Relaxed crystal structures

LaSc2O4 (Cmcm), relaxed in r2SCAN+rVV10:
{"group": "Cmcm", "cell": {"a": 3.21, "b": 10.441, "c": 10.547}, "sites": [["La", "4c", 0, 0.1169, 0.25], ["Sc", "8f", 0, 0.3684, 0.0666], ["O", "4a", 0, 0, 0], ["O", "4c", 0, 0.4421, 0.25], ["O", "8f", 0, 0.2678, 0.6074]]}

La2Sc2Ge2O (I4/mmm), relaxed in r2SCAN+rVV10:
{"group": "I4/mmm", "cell": {"a": 4.317, "c": 16.266}, "sites": [["La", "4e", 0, 0, 0.1743], ["Sc", "4c", 0, 0.5, 0], ["Ge", "4e", 0, 0, 0.3795], ["O", "2a", 0, 0, 0]]}

LaScAu (P4/nmm), relaxed in r2SCAN+rVV10:
{"group": "P4/nmm", "origin": 2, "cell": {"a": 4.708, "c": 7.073}, "sites": [["La", "2c", 0.25, 0.25, 0.3782], ["Sc", "2a", 0.75, 0.25, 0], ["Au", "2c", 0.25, 0.25, 0.7927]]}

LaSc5Rh4 (P4/mmm), relaxed in r2SCAN+rVV10:
{"group": "P4/mmm", "cell": {"a": 3.214, "c": 18.371}, "sites": [["La", "1a", 0, 0, 0], ["Sc", "1d", 0.5, 0.5, 0.5], ["Sc", "2h", 0.5, 0.5, 0.153], ["Sc", "2h", 0.5, 0.5, 0.3258], ["Rh", "2g", 0, 0, 0.2365], ["Rh", "2g", 0, 0, 0.4127]]}

LaScGa (P4/nmm), relaxed in r2SCAN+rVV10:
{"group": "P4/nmm", "origin": 2, "cell": {"a": 4.612, "c": 7.447}, "sites": [["La", "2c", 0.25, 0.25, 0.3538], ["Sc", "2a", 0.75, 0.25, 0], ["Ga", "2c", 0.25, 0.25, 0.7787]]}

La2Sc3Ga4 (P21/c), relaxed in r2SCAN+rVV10:
{"group": "P2_1/c", "cell": {"a": 7.762, "b": 7.68, "c": 7.451, "beta": 107.97}, "sites": [["La", "4e", 0.308, 0.1727, 0.4271], ["Sc", "2a", 0, 0, 0], ["Sc", "4e", 0.2487, 0.6751, 0.2509], ["Ga", "4e", 0, 0.1192, 0.6263], ["Ga", "4e", 0.4185, 0.5403, 0.6264]]}

LaScPt (P4/nmm), relaxed in r2SCAN+rVV10:
{"group": "P4/nmm", "origin": 2, "cell": {"a": 4.65, "c": 6.821}, "sites": [["La", "2c", 0.25, 0.25, 0.3772], ["Sc", "2a", 0.75, 0.25, 0], ["Pt", "2c", 0.25, 0.25, 0.7917]]}

LaScSi3 (Cmcm), relaxed in r2SCAN+rVV10:
{"group": "Cmcm", "cell": {"a": 4.265, "b": 24.105, "c": 3.908}, "sites": [["La", "4c", 0, 0.074, 0.25], ["Sc", "4c", 0, 0.7966, 0.25], ["Si", "4c", 0, 0.3743, 0.25], ["Si", "4c", 0, 0.4734, 0.25], ["Si", "4c", 0, 0.6845, 0.25]]}

LaScIr (P4/nmm), relaxed in r2SCAN+rVV10:
{"group": "P4/nmm", "origin": 2, "cell": {"a": 4.596, "c": 6.675}, "sites": [["La", "2c", 0.25, 0.25, 0.3725], ["Sc", "2a", 0.75, 0.25, 0], ["Ir", "2c", 0.25, 0.25, 0.7757]]}

LaScCu4 (P6/mmm), relaxed in r2SCAN+rVV10:
{"group": "P6/mmm", "cell": {"a": 4.233, "c": 6.85}, "sites": [["La", "1a", 0, 0, 0], ["Sc", "1b", 0, 0, 0.5], ["Cu", "4h", "1/3", "2/3", 0.3035]]}

LaScAl4 (R-3m), relaxed in r2SCAN+rVV10:
{"group": "R-3m", "cell": {"a": 5.537, "c": 27.467}, "sites": [["La", "6c", 0, 0, 0.0627], ["Sc", "6c", 0, 0, 0.4409], ["Al", "6c", 0, 0, 0.2488], ["Al", "9d", 0.5, 0, 0.5], ["Al", "9e", 0.5, 0, 0]]}
